Relaxed structures from a DFT study of these cases:
- H2 adsorbed on amorphous MoO3 with 4.1 OH per nm² (a model of molybdenum's native oxide), carrying the product of O-H* + MoO2Cl2 → O-MoO2Cl* + HCl
- the reaction MoO2Cl* + H2 → MoHO2* + HCl on amorphous MoO3 with 4.1 OH per nm² (a model of molybdenum's native oxide), carrying the product of O-H* + MoO2Cl2 → O-MoO2Cl* + HCl
- the reaction MoO2Cl* + H2 → MoHOCl(OH)* on amorphous MoO3 with 4.1 OH per nm² (a model of molybdenum's native oxide), carrying the product of O-H* + MoO2Cl2 → O-MoO2Cl* + HCl
- the reaction MoO2Cl* + H2 → (MoO2Cl·H2)* (with its H-H bond parted) on amorphous MoO3 with 4.1 OH per nm² (a model of molybdenum's native oxide), carrying the product of O-H* + MoO2Cl2 → O-MoO2Cl* + HCl

They can include metastable forms and reference structures, such as a clean host or a free molecule. Learned potentials proposed many of the starting structures, and made any amorphous part.

A slab (ClH7Mo25O77), relaxed in r2SCAN+rVV10 with the first 43 atoms held:
110
Lattice="13 0 0 -6.5 11.2583 0 0 0 27.5" pbc="T T F"
O -2.151 4.494 6
O -0.95 9.185 7.229
O 8.567 1.091 7.396
Mo -2.117 4.834 7.626
O -1.539 6.527 7.747
O 6.435 5.624 7.984
O 9.152 5.327 8.115
O -0.499 4.087 8.322
O 10.257 3.019 8.43
O 5.813 8.746 8.506
O 2.169 2.164 8.592
O 3.189 4.625 8.637
Mo -1.074 8.255 8.609
O 0.763 7.199 8.722
Mo 8.963 1.84 8.828
O 2.924 8.847 8.979
O 7.749 3.328 9.081
Mo 7.602 5.463 9.164
O -2.623 8.65 9.317
O 4.824 2.537 9.488
Mo 2.947 3.269 9.6
O 0.022 9.267 9.84
O 9.829 0.616 9.915
O -0.38 1.605 9.937
O 7.693 7.056 9.885
Mo 1.635 8.255 9.87
Mo -0.291 3.282 9.985
O -5.095 9.765 10.029
O 7.378 1.193 10.089
Mo 6.277 8.704 10.109
O -2.503 11.09 10.23
Mo 6.331 2.698 10.397
O 1.331 3.843 10.587
O 6.424 4.612 10.554
O -1.199 6.78 10.633
O 5.244 7.024 10.683
O 5.21 9.742 10.907
Mo -3.538 9.984 10.949
O 9.081 5.018 10.977
O -1.529 3.874 11.064
O 2.178 7.141 11.236
O 3.85 4.557 11.278
O 2.118 9.838 11.312
O 3.036 2.048 11.46
Mo 9.026 0.252 11.624
O 9.054 2.45 11.697
Mo 4.898 5.77 11.887
O -2.707 8.59 11.985
O 5.969 2.443 12.055
Mo 9.659 4.034 12.284
Mo -1.504 7.229 12.257
O 7.135 8.28 12.365
O -4.088 10.895 12.351
O 10.32 0.197 12.675
O 7.537 0.513 12.847
O 0.159 7.762 12.755
O -2.127 5.74 12.946
Mo 2.761 1.679 13.14
O 0.864 2.022 13.068
O 6.135 5.147 13.073
O 3.919 6.688 13.078
Mo 1.963 7.129 13.221
O 11.083 3.05 13.449
O 4.579 0.698 13.59
O 8.606 4.398 13.624
O 3.353 3.06 13.891
O 1.494 5.673 13.918
Mo 6.284 1.172 13.98
Mo 7.105 8.392 14.099
Mo -0.534 2.297 14.263
O -1.838 7.943 14.447
O 2.225 8.305 14.435
O 6.517 2.87 14.623
O -4.427 9.088 14.739
O 5.728 9.347 14.657
O 7.139 6.734 14.847
O 2.229 0.71 14.924
Mo 6.668 4.754 14.901
H -2.162 10.625 14.939
O 12.031 0.798 15.024
H 2.883 9.631 15.128
O 6.587 0.25 15.345
O 0.036 3.371 15.462
O 3.365 10.425 15.487
O 5.22 4.98 15.686
O -2.379 10.279 15.827
H 8.596 6.729 15.879
Mo -2.404 8.268 16.038
O 9.965 2.927 16.223
O 7.873 4.67 16.246
O -3.525 6.665 16.318
Mo 4.969 10.374 16.354
Mo -4.288 10.991 16.42
O -6.005 10.579 16.655
O -1.455 5.083 16.83
Mo 9.75 4.471 16.887
O -1.114 7.951 17.039
Cl 2.162 4.59 17.115
O 4.872 8.928 17.184
O -3.759 9.195 17.36
O 2.578 0.817 17.636
O 11.235 0.362 17.654
Mo 0.004 4.235 17.702
H 11.71 1.224 17.794
H -4.441 8.713 17.84
O -0.348 2.598 18.038
O 9.478 4.24 18.526
O -0.048 4.987 19.197
H 4.079 2.296 22.721
H 3.59 2.754 23.038

A slab (ClH7Mo25O77), relaxed in r2SCAN+rVV10 with the first 43 atoms held:
110
Lattice="13 0 0 -6.5 11.2583 0 0 0 27.5" pbc="T T F"
O -2.151 4.494 6
O -0.95 9.185 7.229
O 8.567 1.091 7.396
Mo -2.117 4.834 7.626
O -1.539 6.527 7.747
O 6.435 5.624 7.984
O 9.152 5.327 8.115
O -0.499 4.087 8.322
O 10.257 3.019 8.43
O 5.813 8.746 8.506
O 2.169 2.164 8.592
O 3.189 4.625 8.637
Mo -1.074 8.255 8.609
O 0.763 7.199 8.722
Mo 8.963 1.84 8.828
O 2.924 8.847 8.979
O 7.749 3.328 9.081
Mo 7.602 5.463 9.164
O -2.623 8.65 9.317
O 4.824 2.537 9.488
Mo 2.947 3.269 9.6
O 0.022 9.267 9.84
O 9.829 0.616 9.915
O -0.38 1.605 9.937
O 7.693 7.056 9.885
Mo 1.635 8.255 9.87
Mo -0.291 3.282 9.985
O -5.095 9.765 10.029
O 7.378 1.193 10.089
Mo 6.277 8.704 10.109
O -2.503 11.09 10.23
Mo 6.331 2.698 10.397
O 1.331 3.843 10.587
O 6.424 4.612 10.554
O -1.199 6.78 10.633
O 5.244 7.024 10.683
O 5.21 9.742 10.907
Mo -3.538 9.984 10.949
O 9.081 5.018 10.977
O -1.529 3.874 11.064
O 2.178 7.141 11.236
O 3.85 4.557 11.278
O 2.118 9.838 11.312
O 3.034 2.047 11.461
Mo 9.027 0.252 11.625
O 9.053 2.45 11.695
Mo 4.899 5.77 11.887
O -2.707 8.589 11.985
O 5.969 2.444 12.055
Mo 9.659 4.034 12.283
Mo -1.504 7.229 12.256
O 7.139 8.281 12.365
O -4.088 10.895 12.351
O 10.32 0.197 12.676
O 7.538 0.513 12.846
O 0.159 7.762 12.754
O -2.127 5.74 12.947
Mo 2.761 1.682 13.142
O 0.864 2.026 13.075
O 6.133 5.147 13.076
O 3.919 6.688 13.078
Mo 1.963 7.13 13.22
O 11.082 3.045 13.444
O 4.58 0.7 13.592
O 8.604 4.397 13.622
O 3.357 3.064 13.888
O 1.495 5.677 13.924
Mo 6.286 1.173 13.981
Mo 7.111 8.391 14.099
Mo -0.538 2.299 14.266
O -1.836 7.946 14.446
O 2.226 8.312 14.43
O 6.522 2.87 14.624
O -4.421 9.089 14.74
O 5.735 9.347 14.657
O 7.147 6.734 14.847
O 2.232 0.715 14.927
Mo 6.676 4.754 14.904
H -2.161 10.633 14.939
O 12.03 0.799 15.027
H 2.886 9.624 15.124
O 6.589 0.249 15.345
O 0.022 3.379 15.464
O 3.369 10.415 15.49
O 5.229 4.979 15.692
O -2.377 10.284 15.827
H 8.608 6.723 15.881
Mo -2.4 8.275 16.036
O 9.987 2.942 16.21
O 7.885 4.671 16.245
O -3.513 6.663 16.321
Mo 4.973 10.368 16.354
Mo -4.284 10.995 16.422
O -6.001 10.583 16.656
Mo 9.764 4.476 16.895
O -1.438 5.085 16.873
O -1.109 7.959 17.035
Cl 2.187 4.51 17.104
O 4.887 8.922 17.185
O -3.757 9.196 17.359
O 2.582 0.818 17.641
O 11.232 0.353 17.655
Mo 0.024 4.206 17.71
H 11.707 1.214 17.8
H -4.442 8.714 17.835
O -0.352 2.572 18.037
O 9.475 4.222 18.526
O 0.014 4.943 19.213
H 1.887 4.433 23.401
H 1.609 3.92 23.859

A slab (H6Mo25O77), relaxed in r2SCAN+rVV10 with the first 43 atoms held:
108
Lattice="13 0 0 -6.5 11.2583 0 0 0 27.5" pbc="T T F"
O -2.15 4.494 6
O -0.95 9.185 7.228
O 8.567 1.091 7.396
Mo -2.117 4.834 7.626
O -1.539 6.527 7.747
O 6.435 5.624 7.984
O 9.152 5.327 8.115
O -0.499 4.086 8.322
O 10.257 3.019 8.43
O 5.812 8.746 8.506
O 2.169 2.164 8.592
O 3.189 4.625 8.637
Mo -1.074 8.255 8.609
O 0.763 7.199 8.722
Mo 8.962 1.84 8.828
O 2.924 8.847 8.979
O 7.749 3.328 9.081
Mo 7.602 5.463 9.164
O -2.623 8.65 9.317
O 4.824 2.537 9.488
Mo 2.947 3.269 9.6
O 0.022 9.267 9.84
O 9.829 0.616 9.915
O -0.38 1.605 9.936
O 7.693 7.056 9.885
Mo 1.635 8.255 9.87
Mo -0.29 3.282 9.985
O -5.095 9.765 10.029
O 7.378 1.193 10.089
Mo 6.277 8.704 10.109
O -2.503 11.09 10.23
Mo 6.331 2.698 10.397
O 1.331 3.843 10.587
O 6.424 4.612 10.554
O -1.199 6.78 10.633
O 5.244 7.024 10.683
O 5.21 9.742 10.908
Mo -3.538 9.984 10.949
O 9.081 5.018 10.977
O -1.529 3.874 11.064
O 2.178 7.141 11.236
O 3.85 4.557 11.278
O 2.118 9.838 11.312
O 3.037 2.048 11.463
Mo 9.029 0.252 11.625
O 9.059 2.449 11.7
Mo 4.898 5.771 11.888
O -2.707 8.588 11.984
O 5.97 2.443 12.055
Mo 9.66 4.036 12.283
Mo -1.503 7.229 12.257
O 7.123 8.285 12.375
O -4.088 10.895 12.351
O 10.322 0.194 12.677
O 7.542 0.515 12.849
O 0.159 7.765 12.753
O -2.12 5.735 12.943
Mo 2.772 1.678 13.144
O 0.869 2.031 13.074
O 6.131 5.147 13.074
O 3.922 6.696 13.077
Mo 1.974 7.165 13.224
O 11.096 3.043 13.444
O 4.581 0.701 13.589
O 8.609 4.4 13.622
O 3.355 3.064 13.893
Mo 6.289 1.173 13.983
O 1.516 5.739 13.99
Mo 7.094 8.396 14.109
Mo -0.52 2.315 14.267
O -1.844 7.933 14.445
O 2.248 8.39 14.383
O 6.522 2.869 14.621
O -4.434 9.088 14.745
O 5.726 9.357 14.677
O 2.234 0.711 14.923
Mo 6.668 4.757 14.91
O 7.125 6.737 14.855
H -2.158 10.612 14.928
O 12.055 0.823 15.033
H 2.902 9.694 15.124
O 6.588 0.248 15.346
O 0.055 3.416 15.461
O 3.382 10.474 15.512
O 5.218 4.967 15.695
O -2.375 10.27 15.818
H 8.59 6.729 15.898
Mo -2.403 8.259 16.039
O 9.976 2.927 16.191
O 7.875 4.668 16.244
O -3.529 6.663 16.33
Mo 4.982 10.392 16.384
Mo -4.275 10.989 16.419
O -5.993 10.585 16.666
O -1.46 5.082 16.831
Mo 9.765 4.461 16.885
O -1.106 7.948 17.032
H 1.649 4.193 17.061
O 4.864 8.946 17.21
O -3.749 9.194 17.361
O 2.606 0.812 17.632
Mo 0.029 4.138 17.6
O 11.268 0.385 17.673
H 11.765 1.24 17.848
H -4.428 8.716 17.848
O -0.306 2.534 18.103
O 9.487 4.202 18.519
O 0.364 5.035 18.979

A slab (H6Mo25O77), relaxed in r2SCAN+rVV10 with the first 43 atoms held:
108
Lattice="13 0 0 -6.5 11.2583 0 0 0 27.5" pbc="T T F"
O -2.15 4.494 6
O -0.95 9.185 7.228
O 8.567 1.091 7.396
Mo -2.117 4.834 7.626
O -1.539 6.527 7.747
O 6.435 5.624 7.984
O 9.152 5.327 8.115
O -0.499 4.086 8.322
O 10.257 3.019 8.43
O 5.812 8.746 8.506
O 2.169 2.164 8.592
O 3.189 4.625 8.637
Mo -1.074 8.255 8.609
O 0.763 7.199 8.722
Mo 8.962 1.84 8.828
O 2.924 8.847 8.979
O 7.749 3.328 9.081
Mo 7.602 5.463 9.164
O -2.623 8.65 9.317
O 4.824 2.537 9.488
Mo 2.947 3.269 9.6
O 0.022 9.267 9.84
O 9.829 0.616 9.915
O -0.38 1.605 9.936
O 7.693 7.056 9.885
Mo 1.635 8.255 9.87
Mo -0.29 3.282 9.985
O -5.095 9.765 10.029
O 7.378 1.193 10.089
Mo 6.277 8.704 10.109
O -2.503 11.09 10.23
Mo 6.331 2.698 10.397
O 1.331 3.843 10.587
O 6.424 4.612 10.554
O -1.199 6.78 10.633
O 5.244 7.024 10.683
O 5.21 9.742 10.908
Mo -3.538 9.984 10.949
O 9.081 5.018 10.977
O -1.529 3.874 11.064
O 2.178 7.141 11.236
O 3.85 4.557 11.278
O 2.118 9.838 11.312
O 3.037 2.047 11.444
Mo 9.029 0.248 11.623
O 9.093 2.45 11.706
Mo 4.911 5.758 11.895
O -2.723 8.584 11.976
O 5.971 2.445 12.055
Mo 9.688 4.042 12.267
Mo -1.503 7.244 12.256
O -4.084 10.902 12.347
O 7.091 8.279 12.378
O 10.329 0.191 12.666
O 0.164 7.777 12.732
O 7.541 0.514 12.843
O -2.127 5.759 12.946
O 0.845 2.052 12.996
Mo 2.767 1.702 13.131
O 6.112 5.138 13.116
O 3.883 6.641 13.084
Mo 1.945 7.089 13.214
O 11.138 3.119 13.488
O 4.56 0.748 13.61
O 8.628 4.402 13.602
O 3.324 3.111 13.853
O 1.376 5.659 13.931
Mo 6.295 1.173 13.985
Mo 7.066 8.386 14.114
Mo -0.495 2.293 14.239
O -1.833 8.047 14.44
O 2.204 8.288 14.392
O 6.608 2.848 14.617
O -4.495 9.151 14.736
O 5.664 9.269 14.702
O 2.143 0.784 14.884
O 11.999 0.769 14.89
Mo 6.81 4.743 14.929
O 7.186 6.721 14.859
H -2.257 10.765 14.911
H 2.849 9.571 15.054
O 6.578 0.227 15.337
O 3.324 10.388 15.374
O 0.166 3.264 15.508
O 5.417 4.903 15.823
O -2.474 10.409 15.798
H 8.569 6.832 15.902
Mo -2.448 8.403 16.012
O -1.34 5.29 16.105
H 2.077 4.358 16.201
O 8.119 4.63 16.169
O -3.542 6.817 16.322
Mo 4.874 10.467 16.324
O 10.282 2.925 16.41
Mo -4.384 11.089 16.409
O -6.112 10.698 16.633
Mo 10.074 4.617 16.708
Mo 0.594 5.082 16.678
O 1.193 6.658 16.672
H 10.698 1.503 17.08
O -1.191 8.15 17.067
O 4.82 9.14 17.332
O -3.835 9.329 17.345
O 10.948 0.594 17.423
O 2.468 0.941 17.601
H -4.491 8.837 17.85
O 0.553 4.555 18.27
O 10.073 4.776 18.372

A slab (ClH7Mo25O77), relaxed in r2SCAN+rVV10 with the first 43 atoms held:
110
Lattice="13 0 0 -6.5 11.2583 0 0 0 27.5" pbc="T T F"
O -2.15 4.494 6
O -0.95 9.185 7.228
O 8.567 1.091 7.396
Mo -2.117 4.834 7.626
O -1.539 6.527 7.747
O 6.435 5.624 7.984
O 9.152 5.327 8.115
O -0.499 4.086 8.322
O 10.257 3.019 8.43
O 5.812 8.746 8.506
O 2.169 2.164 8.592
O 3.189 4.625 8.637
Mo -1.074 8.255 8.609
O 0.763 7.199 8.722
Mo 8.962 1.84 8.828
O 2.924 8.847 8.979
O 7.749 3.328 9.081
Mo 7.602 5.463 9.164
O -2.623 8.65 9.317
O 4.824 2.537 9.488
Mo 2.947 3.269 9.6
O 0.022 9.267 9.84
O 9.829 0.616 9.915
O -0.38 1.605 9.936
O 7.693 7.056 9.885
Mo 1.635 8.255 9.87
Mo -0.29 3.282 9.985
O -5.095 9.765 10.029
O 7.378 1.193 10.089
Mo 6.277 8.704 10.109
O -2.503 11.09 10.23
Mo 6.331 2.698 10.397
O 1.331 3.843 10.587
O 6.424 4.612 10.554
O -1.199 6.78 10.633
O 5.244 7.024 10.683
O 5.21 9.742 10.908
Mo -3.538 9.984 10.949
O 9.081 5.018 10.977
O -1.529 3.874 11.064
O 2.178 7.141 11.236
O 3.85 4.557 11.278
O 2.118 9.838 11.312
O 3.038 2.054 11.462
Mo 9.034 0.247 11.624
O 9.101 2.452 11.69
Mo 4.904 5.765 11.896
O -2.708 8.588 11.982
O 5.968 2.428 12.051
Mo 9.681 4.041 12.265
Mo -1.498 7.237 12.256
O -4.091 10.898 12.346
O 7.143 8.269 12.38
O 10.337 0.192 12.666
O 0.165 7.758 12.748
O 7.568 0.526 12.843
O -2.126 5.75 12.954
Mo 2.801 1.703 13.148
O 0.856 2.045 13.052
O 6.096 5.154 13.103
O 3.897 6.687 13.087
Mo 1.961 7.075 13.216
O 11.097 3.067 13.516
O 4.534 0.745 13.634
O 8.606 4.385 13.592
O 1.454 5.596 13.832
O 3.319 3.123 13.876
Mo 6.303 1.147 13.999
Mo 7.119 8.361 14.111
Mo -0.518 2.262 14.247
O -1.825 8.041 14.444
O 2.171 8.206 14.496
O 6.611 2.772 14.646
O -4.459 9.158 14.734
O 5.701 9.247 14.698
O 11.963 0.745 14.918
O 2.145 0.781 14.93
Mo 6.802 4.743 14.907
O 7.279 6.716 14.883
H -2.228 10.773 14.945
H 2.811 9.456 15.054
O 6.572 0.136 15.315
O 3.342 10.261 15.382
O 0.002 3.253 15.574
H 8.637 6.793 15.811
O -2.455 10.398 15.824
O 5.452 4.894 15.856
Mo -2.407 8.395 16.022
O 8.215 4.481 16.242
O -3.504 6.792 16.309
Mo 4.9 10.355 16.286
Mo -4.369 11.057 16.421
O -1.409 5.287 16.683
O -6.108 10.665 16.661
Mo 9.805 4.741 17.108
O -1.127 8.13 17.051
H 10.622 1.37 17.217
O 10.551 3.114 17.253
O 4.867 9.029 17.296
O -3.821 9.276 17.349
Cl 1.737 4.895 17.418
O 10.964 0.477 17.469
O 2.508 0.873 17.639
Mo -0.321 3.999 17.556
H -4.5 8.754 17.789
H -0.625 1.49 18.029
O -0.043 2.273 18.099
O 9.488 5.196 18.7
O -0.63 4.726 19.258
H -1.541 4.835 19.572

A slab (ClH7Mo25O77), relaxed in r2SCAN+rVV10 with the first 43 atoms held:
110
Lattice="13 0 0 -6.5 11.2583 0 0 0 27.5" pbc="T T F"
O -2.151 4.494 6
O -0.95 9.185 7.229
O 8.567 1.091 7.396
Mo -2.117 4.834 7.626
O -1.539 6.527 7.747
O 6.435 5.624 7.984
O 9.152 5.327 8.115
O -0.499 4.087 8.322
O 10.257 3.019 8.43
O 5.813 8.746 8.506
O 2.169 2.164 8.592
O 3.189 4.625 8.637
Mo -1.074 8.255 8.609
O 0.763 7.199 8.722
Mo 8.963 1.84 8.828
O 2.924 8.847 8.979
O 7.749 3.328 9.081
Mo 7.602 5.463 9.164
O -2.623 8.65 9.317
O 4.824 2.537 9.488
Mo 2.947 3.269 9.6
O 0.022 9.267 9.84
O 9.829 0.616 9.915
O -0.38 1.605 9.937
O 7.693 7.056 9.885
Mo 1.635 8.255 9.87
Mo -0.291 3.282 9.985
O -5.095 9.765 10.029
O 7.378 1.193 10.089
Mo 6.277 8.704 10.109
O -2.503 11.09 10.23
Mo 6.331 2.698 10.397
O 1.331 3.843 10.587
O 6.424 4.612 10.554
O -1.199 6.78 10.633
O 5.244 7.024 10.683
O 5.21 9.742 10.907
Mo -3.538 9.984 10.949
O 9.081 5.018 10.977
O -1.529 3.874 11.064
O 2.178 7.141 11.236
O 3.85 4.557 11.278
O 2.118 9.838 11.312
O 3.034 2.048 11.462
Mo 9.025 0.253 11.623
O 9.053 2.45 11.695
Mo 4.898 5.77 11.887
O -2.707 8.589 11.985
O 5.968 2.444 12.055
Mo 9.659 4.034 12.284
Mo -1.504 7.229 12.257
O 7.136 8.28 12.366
O -4.089 10.895 12.35
O 10.318 0.199 12.676
O 7.535 0.513 12.843
O 0.159 7.762 12.755
O -2.127 5.74 12.946
Mo 2.759 1.682 13.143
O 0.863 2.025 13.074
O 6.132 5.143 13.075
O 3.919 6.688 13.077
Mo 1.962 7.127 13.221
O 11.081 3.049 13.446
O 4.578 0.701 13.592
O 8.604 4.397 13.622
O 3.353 3.063 13.892
O 1.494 5.67 13.915
Mo 6.284 1.17 13.979
Mo 7.106 8.391 14.1
Mo -0.537 2.299 14.266
O -1.837 7.944 14.449
O 2.225 8.301 14.438
O 6.523 2.866 14.625
O -4.425 9.087 14.741
O 5.73 9.347 14.658
O 7.138 6.734 14.846
O 2.23 0.711 14.927
Mo 6.672 4.751 14.902
H -2.161 10.628 14.942
O 12.029 0.798 15.025
H 2.882 9.627 15.129
O 6.59 0.241 15.34
O 0.027 3.375 15.466
O 3.364 10.42 15.488
O 5.226 4.974 15.691
O -2.379 10.28 15.829
H 8.601 6.727 15.881
Mo -2.402 8.27 16.039
O 9.975 2.933 16.216
O 7.879 4.674 16.244
O -3.521 6.664 16.322
Mo 4.969 10.371 16.354
Mo -4.288 10.992 16.422
O -6.005 10.579 16.656
Mo 9.753 4.471 16.892
O -1.452 5.085 16.852
O -1.111 7.954 17.039
Cl 2.165 4.58 17.112
O 4.873 8.925 17.185
O -3.759 9.195 17.361
H 7.148 1.783 17.482
O 2.577 0.817 17.64
O 11.234 0.36 17.654
Mo 0.009 4.229 17.711
H 11.709 1.22 17.796
H -4.442 8.713 17.839
H 6.927 2.367 17.885
O -0.346 2.592 18.043
O 9.47 4.227 18.526
O -0.029 4.975 19.21

A slab (ClH7Mo25O77), relaxed in r2SCAN+rVV10 with the first 43 atoms held:
110
Lattice="13 0 0 -6.5 11.2583 0 0 0 27.5" pbc="T T F"
O -2.151 4.494 6
O -0.95 9.185 7.229
O 8.567 1.091 7.396
Mo -2.117 4.834 7.626
O -1.539 6.527 7.747
O 6.435 5.624 7.984
O 9.152 5.327 8.115
O -0.499 4.087 8.322
O 10.257 3.019 8.43
O 5.813 8.746 8.506
O 2.169 2.164 8.592
O 3.189 4.625 8.637
Mo -1.074 8.255 8.609
O 0.763 7.199 8.722
Mo 8.963 1.84 8.828
O 2.924 8.847 8.979
O 7.749 3.328 9.081
Mo 7.602 5.463 9.164
O -2.623 8.65 9.317
O 4.824 2.537 9.488
Mo 2.947 3.269 9.6
O 0.022 9.267 9.84
O 9.829 0.616 9.915
O -0.38 1.605 9.937
O 7.693 7.056 9.885
Mo 1.635 8.255 9.87
Mo -0.291 3.282 9.985
O -5.095 9.765 10.029
O 7.378 1.193 10.089
Mo 6.277 8.704 10.109
O -2.503 11.09 10.23
Mo 6.331 2.698 10.397
O 1.331 3.843 10.587
O 6.424 4.612 10.554
O -1.199 6.78 10.633
O 5.244 7.024 10.683
O 5.21 9.742 10.907
Mo -3.538 9.984 10.949
O 9.081 5.018 10.977
O -1.529 3.874 11.064
O 2.178 7.141 11.236
O 3.85 4.557 11.278
O 2.118 9.838 11.312
O 3.033 2.049 11.462
Mo 9.025 0.253 11.623
O 9.052 2.45 11.694
Mo 4.899 5.769 11.887
O -2.707 8.59 11.986
O 5.968 2.444 12.055
Mo 9.659 4.033 12.283
Mo -1.504 7.229 12.257
O 7.135 8.279 12.368
O -4.089 10.895 12.35
O 10.317 0.199 12.676
O 7.534 0.513 12.841
O 0.159 7.762 12.755
O -2.127 5.74 12.947
Mo 2.759 1.682 13.143
O 0.863 2.027 13.077
O 6.132 5.142 13.076
O 3.919 6.688 13.077
Mo 1.963 7.129 13.221
O 11.082 3.047 13.444
O 4.578 0.7 13.591
O 8.604 4.396 13.622
O 3.354 3.063 13.892
O 1.495 5.674 13.919
Mo 6.283 1.169 13.978
Mo 7.106 8.39 14.101
Mo -0.538 2.301 14.269
O -1.837 7.944 14.449
O 2.226 8.307 14.434
O 6.524 2.863 14.627
O -4.426 9.087 14.741
O 5.73 9.346 14.661
O 7.141 6.732 14.847
O 2.23 0.711 14.928
Mo 6.675 4.749 14.903
H -2.162 10.627 14.941
O 12.031 0.799 15.028
H 2.883 9.632 15.128
O 6.589 0.236 15.337
O 0.024 3.38 15.467
O 3.365 10.424 15.489
O 5.229 4.973 15.693
O -2.379 10.28 15.829
H 8.604 6.725 15.882
Mo -2.401 8.271 16.04
O 9.99 2.94 16.2
O 7.883 4.671 16.243
O -3.518 6.663 16.323
Mo 4.969 10.372 16.356
Mo -4.288 10.991 16.423
O -6.005 10.579 16.658
Mo 9.759 4.471 16.889
O -1.447 5.091 16.863
O -1.109 7.956 17.039
Cl 2.169 4.574 17.112
O 4.871 8.927 17.187
H 7.442 1.676 17.435
O -3.759 9.194 17.361
O 2.577 0.815 17.641
O 11.234 0.361 17.655
Mo 0.014 4.228 17.716
H 11.71 1.221 17.797
H -4.442 8.711 17.838
H 7.252 2.158 17.968
O -0.343 2.591 18.043
O 9.473 4.211 18.521
O -0.019 4.969 19.217

A slab (ClH5Mo25O77), relaxed in r2SCAN+rVV10 with the first 43 atoms held:
108
Lattice="13 0 0 -6.5 11.2583 0 0 0 27.5" pbc="T T F"
O -2.15 4.494 6
O -0.95 9.185 7.228
O 8.567 1.091 7.396
Mo -2.117 4.834 7.626
O -1.539 6.527 7.747
O 6.435 5.624 7.984
O 9.152 5.327 8.115
O -0.499 4.086 8.322
O 10.257 3.019 8.43
O 5.812 8.746 8.506
O 2.169 2.164 8.592
O 3.189 4.625 8.637
Mo -1.074 8.255 8.609
O 0.763 7.199 8.722
Mo 8.962 1.84 8.828
O 2.924 8.847 8.979
O 7.749 3.328 9.081
Mo 7.602 5.463 9.164
O -2.623 8.65 9.317
O 4.824 2.537 9.488
Mo 2.947 3.269 9.6
O 0.022 9.267 9.84
O 9.829 0.616 9.915
O -0.38 1.605 9.936
O 7.693 7.056 9.885
Mo 1.635 8.255 9.87
Mo -0.29 3.282 9.985
O -5.095 9.765 10.029
O 7.378 1.193 10.089
Mo 6.277 8.704 10.109
O -2.503 11.09 10.23
Mo 6.331 2.698 10.397
O 1.331 3.843 10.587
O 6.424 4.612 10.554
O -1.199 6.78 10.633
O 5.244 7.024 10.683
O 5.21 9.742 10.908
Mo -3.538 9.984 10.949
O 9.081 5.018 10.977
O -1.529 3.874 11.064
O 2.178 7.141 11.236
O 3.85 4.557 11.278
O 2.118 9.838 11.312
O 3.032 2.05 11.454
Mo 9.026 0.25 11.622
O 9.082 2.45 11.705
Mo 4.906 5.763 11.887
O -2.705 8.595 11.982
O 5.97 2.443 12.055
Mo 9.674 4.04 12.278
Mo -1.504 7.238 12.256
O 7.134 8.264 12.35
O -4.09 10.901 12.345
O 10.326 0.197 12.663
O 7.537 0.512 12.845
O 0.161 7.755 12.763
O -2.139 5.758 12.947
O 0.856 2.058 13.046
Mo 2.757 1.694 13.138
O 6.125 5.134 13.091
O 3.903 6.658 13.079
Mo 1.934 7.025 13.209
O 11.106 3.121 13.512
O 4.568 0.71 13.596
O 8.608 4.392 13.612
O 1.425 5.514 13.743
O 3.36 3.077 13.875
Mo 6.282 1.162 13.982
Mo 7.095 8.369 14.086
Mo -0.521 2.29 14.267
O -1.862 7.994 14.45
O 2.163 8.075 14.544
O 6.551 2.852 14.622
O 5.69 9.264 14.643
O -4.472 9.129 14.73
O 7.192 6.709 14.84
O 2.178 0.746 14.9
O 11.958 0.755 14.908
Mo 6.738 4.739 14.902
H -2.227 10.69 14.939
H 2.853 9.427 15.066
O 6.579 0.23 15.341
O 3.322 10.269 15.332
O 0.07 3.243 15.554
O 5.319 4.957 15.74
O -2.449 10.341 15.826
H 8.579 6.768 15.888
Mo -2.443 8.333 16.034
O 7.989 4.627 16.214
O -3.544 6.731 16.336
Mo 4.873 10.407 16.279
Mo -4.375 11.034 16.408
O 10.068 2.87 16.533
O -1.431 5.161 16.586
O -6.109 10.664 16.612
Cl 2.301 4.847 16.782
Mo 9.845 4.534 16.907
O -1.154 8.048 17.046
H 10.627 1.394 17.135
O 4.866 9.058 17.26
O -3.837 9.253 17.343
O 10.896 0.481 17.426
Mo 0.173 4.635 17.545
O 2.483 0.864 17.619
H -4.5 8.762 17.841
O -0.051 3.16 18.32
O 9.645 4.604 18.566
O 0.148 5.763 18.785
